Relaxed structures from a DFT study of SiHCl3 adsorbed on hydroxylated bixbyite Y2O3(111), with 3.1 bridging OH per nm²

They can include metastable forms and reference structures, such as a clean host or a free molecule. Learned potentials proposed many of the starting structures, and made any amorphous part.

A slab (Cl3H13O78SiY48), relaxed in r2SCAN+rVV10 with the first 49 atoms held:
143
Lattice="14.9658 0 0 -7.4829 12.9608 0 0 0 32" pbc="T T F"
H -1.825 3.313 5.002
H 5.525 9.718 5.001
H -3.696 12.884 5
H 0.259 6.599 5.153
H -1.896 9.438 5.152
H 1.629 9.884 5.155
O -1.912 3.443 5.949
O 5.454 9.578 5.948
O -3.539 12.895 5.947
O 0.044 6.606 6.089
O -1.782 9.615 6.089
O 1.737 9.692 6.09
O 3.625 6.319 6.573
O -3.821 6.657 6.573
O 0.195 12.936 6.573
O 10.947 0.073 6.771
O 9.253 3.142 6.771
O 2.075 3.438 6.77
O 5.58 3.372 6.772
O 7.615 6.438 6.772
O 9.425 9.44 6.77
Y -1.958 5.545 7.085
Y 3.656 8.487 7.086
Y -1.699 11.879 7.085
Y 3.739 2.058 7.239
Y 7.326 2.067 7.162
Y 11.31 2.204 7.24
Y 9.509 5.306 7.162
Y 5.612 5.577 7.162
Y 7.397 8.688 7.24
Y 1.765 5.472 7.426
Y -0.001 8.637 7.362
Y -3.624 8.691 7.426
Y 1.857 11.748 7.427
Y 0.221 2.395 7.503
Y -5.519 11.567 7.505
Y 5.295 11.95 7.504
O 1.839 0.818 7.775
O 13.335 1.179 7.775
O 7.274 10.954 7.776
O 5.481 0.798 8.087
O 11.531 4.343 8.086
O -0.264 4.528 8.118
O 5.435 7.81 8.087
O 3.69 10.464 8.118
O -3.429 10.92 8.118
O -1.657 7.545 8.301
O 1.773 7.75 8.301
O -0.12 10.617 8.302
O 7.585 2.298 9.332
O 5.709 5.222 9.319
O 9.174 5.372 9.313
O 11.007 1.919 9.501
O 3.658 2.452 9.486
O 7.784 8.58 9.471
O 2.047 5.152 9.637
O -4.04 8.605 9.635
O 0.229 2.149 9.727
O -5.74 11.691 9.729
O 5.508 12.079 9.723
O 1.982 12.162 9.656
Y 2.1 0.951 10.107
Y 13.092 1.338 10.106
Y 7.253 10.663 10.107
Y 5.625 1.331 10.206
Y 10.981 4.173 10.194
Y 5.843 7.416 10.195
Y 0.005 4.325 10.314
Y -3.749 10.792 10.317
Y 3.734 10.791 10.305
Y 7.494 4.315 10.387
Y 3.964 4.454 10.481
Y 1.854 7.317 10.524
Y 9.348 7.29 10.486
Y -2.11 7.678 10.528
Y 0.21 10.924 10.53
Y 9.11 1.205 10.564
O -0.23 6.484 10.899
O 1.963 9.54 10.899
O -1.769 9.9 10.907
O 4.017 0.028 10.995
O 12.936 3.473 10.989
O 5.499 9.453 11
O 3.909 6.72 11.141
O 7.189 0.04 11.231
O 11.311 6.18 11.18
O 7.423 6.341 11.373
O 5.832 3.198 11.478
O 9.268 3.378 11.464
O 13.186 0.864 12.337
O 1.632 1.122 12.344
O 7.62 10.989 12.344
O 0.28 4.131 12.517
O -4.085 10.67 12.508
O 3.81 11.179 12.466
O 3.415 4.291 12.584
O 9.485 7.846 12.588
O 9.425 0.877 12.743
O 1.613 7.5 12.837
O -1.847 7.788 12.833
O 0.16 10.589 12.87
Y -0.207 6.252 13.142
Y -1.73 3.165 13.186
Y 2.206 9.695 13.164
Y 5.639 9.87 13.201
Y -2.041 9.985 13.153
Y -3.882 12.922 13.2
Y 14.962 0 13.286
Y 3.607 6.499 13.379
Y -3.731 6.576 13.411
Y 7.649 6.59 13.538
Y 0.099 12.69 13.504
Y 11.322 0.121 13.569
Y 1.919 3.085 13.584
Y 9.446 3.07 13.639
Y 5.315 3.485 13.56
O 5.641 5.653 13.649
Y 9.175 9.738 13.573
O 4.014 8.604 13.842
O -1.988 12.127 13.791
O -2.062 5.192 13.857
O 9.415 5.26 13.893
O 11.392 2.331 14.041
O 3.797 2 14.094
O 7.285 8.685 14.084
O 7.239 2.093 14.399
O -0.051 2.038 14.558
O 2.243 11.661 14.578
O 5.744 11.918 14.552
O -5.698 11.996 14.555
O 1.858 5.234 14.677
O -3.855 8.772 14.663
H -0.293 2.054 15.488
H 1.933 11.735 15.488
H 5.797 11.703 15.487
H -5.57 12.185 15.489
H 1.785 5.37 15.625
H -3.699 8.787 15.611
Si 7.199 2.136 16.031
Cl 6.596 4.306 16.13
Cl 0.042 12.765 16.335
Cl 9.159 2.518 16.686
H 6.079 1.868 16.933

A slab (Cl3H13O78SiY48), relaxed in r2SCAN+rVV10 with the first 49 atoms held:
143
Lattice="14.9658 0 0 -7.4829 12.9608 0 0 0 32" pbc="T T F"
H -1.825 3.313 5.002
H 5.525 9.718 5.001
H -3.696 12.884 5
H 0.259 6.599 5.153
H -1.896 9.438 5.152
H 1.629 9.884 5.155
O -1.912 3.443 5.949
O 5.454 9.578 5.948
O -3.539 12.895 5.947
O 0.044 6.606 6.089
O -1.782 9.615 6.089
O 1.737 9.692 6.09
O 3.625 6.319 6.573
O -3.821 6.657 6.573
O 0.195 12.936 6.573
O 10.947 0.073 6.771
O 9.253 3.142 6.771
O 2.075 3.438 6.77
O 5.58 3.372 6.772
O 7.615 6.438 6.772
O 9.425 9.44 6.77
Y -1.958 5.545 7.085
Y 3.656 8.487 7.086
Y -1.699 11.879 7.085
Y 3.739 2.058 7.239
Y 7.326 2.067 7.162
Y 11.31 2.204 7.24
Y 9.509 5.306 7.162
Y 5.612 5.577 7.162
Y 7.397 8.688 7.24
Y 1.765 5.472 7.426
Y -0.001 8.637 7.362
Y -3.624 8.691 7.426
Y 1.857 11.748 7.427
Y 0.221 2.395 7.503
Y -5.519 11.567 7.505
Y 5.295 11.95 7.504
O 1.839 0.818 7.775
O 13.335 1.179 7.775
O 7.274 10.954 7.776
O 5.481 0.798 8.087
O 11.531 4.343 8.086
O -0.264 4.528 8.118
O 5.435 7.81 8.087
O 3.69 10.464 8.118
O -3.429 10.92 8.118
O -1.657 7.545 8.301
O 1.773 7.75 8.301
O -0.12 10.617 8.302
O 7.581 2.303 9.328
O 5.705 5.229 9.318
O 9.172 5.377 9.313
O 11.01 1.919 9.495
O 3.654 2.451 9.487
O 7.782 8.582 9.474
O 2.05 5.154 9.638
O -4.042 8.603 9.636
O 0.23 2.148 9.728
O -5.738 11.689 9.73
O 5.507 12.08 9.725
O 1.985 12.157 9.652
Y 2.102 0.948 10.112
Y 13.094 1.34 10.107
Y 7.254 10.664 10.11
Y 5.62 1.341 10.205
Y 10.98 4.175 10.194
Y 5.84 7.42 10.194
Y 0.007 4.325 10.313
Y -3.746 10.791 10.318
Y 3.734 10.797 10.312
Y 7.487 4.316 10.387
Y 9.116 1.209 10.542
Y 3.968 4.452 10.491
Y 1.862 7.309 10.527
Y 9.346 7.291 10.487
Y -2.11 7.674 10.53
Y 0.212 10.912 10.517
O -0.226 6.485 10.902
O 1.97 9.533 10.898
O -1.769 9.894 10.904
O 4.023 0.025 11.004
O 12.936 3.473 10.987
O 5.495 9.459 11.007
O 7.189 0.034 11.206
O 11.309 6.179 11.184
O 3.92 6.72 11.16
O 7.412 6.342 11.379
O 5.817 3.215 11.466
O 9.265 3.379 11.455
O 13.179 0.858 12.34
O 1.628 1.114 12.343
O 7.62 10.99 12.347
O 0.279 4.128 12.513
O -4.072 10.668 12.514
O 3.787 11.176 12.49
O 3.413 4.308 12.595
O 9.485 7.848 12.588
O 9.451 0.862 12.703
O 1.62 7.498 12.841
O -1.846 7.785 12.838
O 0.162 10.58 12.844
Y -0.201 6.245 13.148
Y -1.733 3.166 13.185
Y 2.196 9.684 13.16
Y 5.635 9.872 13.208
Y -2.033 9.979 13.153
Y -3.867 12.917 13.214
Y 14.963 0 13.289
Y 3.616 6.494 13.4
Y -3.733 6.573 13.416
Y 0.107 12.701 13.438
Y 7.645 6.597 13.539
Y 11.321 0.137 13.573
Y 1.92 3.084 13.581
Y 9.427 3.071 13.63
Y 5.318 3.473 13.581
Y 9.177 9.74 13.574
O 5.656 5.642 13.744
O -1.962 12.116 13.844
O -2.061 5.192 13.858
O 9.4 5.26 13.902
O 4.008 8.61 13.859
O 11.384 2.339 14.025
O 3.787 1.99 14.066
O 7.285 8.692 14.087
O 7.2 2.088 14.213
O -0.054 2.037 14.556
O 2.12 11.726 14.613
O 5.733 11.917 14.56
O -5.695 11.995 14.557
O 1.829 5.24 14.675
O -3.859 8.763 14.666
H -0.286 2.057 15.489
H 5.818 11.708 15.495
H -5.557 12.188 15.489
H 1.765 5.359 15.627
H -3.707 8.781 15.615
H 1.947 11.733 15.559
H 7.719 0.33 15.672
Si 7.209 1.76 15.836
Cl 6.378 3.847 16.241
Cl 9.127 2.343 16.586
Cl 5.742 0.993 17.128

A slab (Cl3H13O78SiY48), relaxed in r2SCAN+rVV10 with the first 49 atoms held:
143
Lattice="14.9658 0 0 -7.4829 12.9608 0 0 0 32" pbc="T T F"
H -1.825 3.313 5.002
H 5.525 9.718 5.001
H -3.696 12.884 5
H 0.259 6.599 5.153
H -1.896 9.438 5.152
H 1.629 9.884 5.155
O -1.912 3.443 5.949
O 5.454 9.578 5.948
O -3.539 12.895 5.947
O 0.044 6.606 6.089
O -1.782 9.615 6.089
O 1.737 9.692 6.09
O 3.625 6.319 6.573
O -3.821 6.657 6.573
O 0.195 12.936 6.573
O 10.947 0.073 6.771
O 9.253 3.142 6.771
O 2.075 3.438 6.77
O 5.58 3.372 6.772
O 7.615 6.438 6.772
O 9.425 9.44 6.77
Y -1.958 5.545 7.085
Y 3.656 8.487 7.086
Y -1.699 11.879 7.085
Y 3.739 2.058 7.239
Y 7.326 2.067 7.162
Y 11.31 2.204 7.24
Y 9.509 5.306 7.162
Y 5.612 5.577 7.162
Y 7.397 8.688 7.24
Y 1.765 5.472 7.426
Y -0.001 8.637 7.362
Y -3.624 8.691 7.426
Y 1.857 11.748 7.427
Y 0.221 2.395 7.503
Y -5.519 11.567 7.505
Y 5.295 11.95 7.504
O 1.839 0.818 7.775
O 13.335 1.179 7.775
O 7.274 10.954 7.776
O 5.481 0.798 8.087
O 11.531 4.343 8.086
O -0.264 4.528 8.118
O 5.435 7.81 8.087
O 3.69 10.464 8.118
O -3.429 10.92 8.118
O -1.657 7.545 8.301
O 1.773 7.75 8.301
O -0.12 10.617 8.302
O 7.568 2.32 9.3
O 5.702 5.24 9.305
O 9.166 5.389 9.302
O 11.032 1.925 9.474
O 3.636 2.443 9.475
O 7.774 8.584 9.478
O 2.058 5.167 9.648
O -4.044 8.608 9.641
O 1.998 12.153 9.641
O 0.233 2.162 9.739
O -5.743 11.679 9.743
O 5.491 12.07 9.743
Y 2.097 0.944 10.112
Y 13.098 1.347 10.113
Y 7.253 10.668 10.091
Y 5.61 1.341 10.185
Y 10.993 4.187 10.185
Y 5.852 7.41 10.185
Y 0.006 4.353 10.349
Y -3.731 10.775 10.346
Y 3.699 10.791 10.342
Y 7.487 4.308 10.356
Y 9.13 1.221 10.477
Y 3.98 4.432 10.47
Y 1.899 7.304 10.547
Y 9.353 7.288 10.479
Y -2.103 7.681 10.539
Y 0.198 10.961 10.508
O 1.928 9.531 10.924
O -1.751 9.904 10.921
O 4.019 0.015 11.012
O 12.935 3.475 11.011
O -0.185 6.528 10.952
O 5.483 9.45 11.025
O 7.185 0.099 11.166
O 11.297 6.178 11.167
O 3.991 6.687 11.229
O 5.779 3.227 11.391
O 9.273 3.384 11.387
O 7.395 6.319 11.379
O 13.176 0.843 12.342
O 1.633 1.106 12.347
O 7.579 10.979 12.363
O 0.278 4.151 12.547
O 9.546 0.815 12.57
O 3.427 4.268 12.58
O 9.459 7.828 12.58
O -4.042 10.63 12.562
O 3.744 11.027 12.595
O 1.796 7.463 12.829
O -1.916 7.786 12.779
O 0.189 10.741 12.75
Y -1.75 3.19 13.217
Y -0.199 6.347 13.241
Y 1.986 9.689 13.205
Y 5.712 9.947 13.156
Y -1.905 9.974 13.217
Y -3.86 12.875 13.22
Y -0.001 0.02 13.3
Y 3.625 6.266 13.415
Y -3.738 6.575 13.417
Y 0.075 12.926 13.407
Y 9.371 3.047 13.539
Y 5.464 3.294 13.544
Y 7.648 6.548 13.521
Y 11.312 0.134 13.572
Y 1.924 3.062 13.577
Y 9.203 9.696 13.593
O 7.359 2.2 13.918
O -2.048 5.218 13.868
O 9.385 5.244 13.906
O 5.701 5.481 13.896
O -1.941 12.148 13.861
O 7.22 8.65 14.032
O 3.809 1.959 14.077
O 11.365 2.298 14.086
O 4.008 8.674 14.397
O 5.751 11.925 14.539
O -0.052 2.034 14.564
O -5.71 11.968 14.559
O 1.855 5.181 14.661
O -3.987 8.642 14.724
O 1.99 11.957 14.67
Cl 0.007 8.669 15.137
H -0.288 2.054 15.495
H 5.818 11.644 15.457
H -5.59 12.149 15.495
H 1.808 5.418 15.591
H -3.708 8.664 15.642
H 1.846 11.767 15.601
Si 3.947 8.68 15.993
H 2.752 9.347 16.529
Cl 3.949 6.737 16.687
Cl 5.559 9.604 16.891
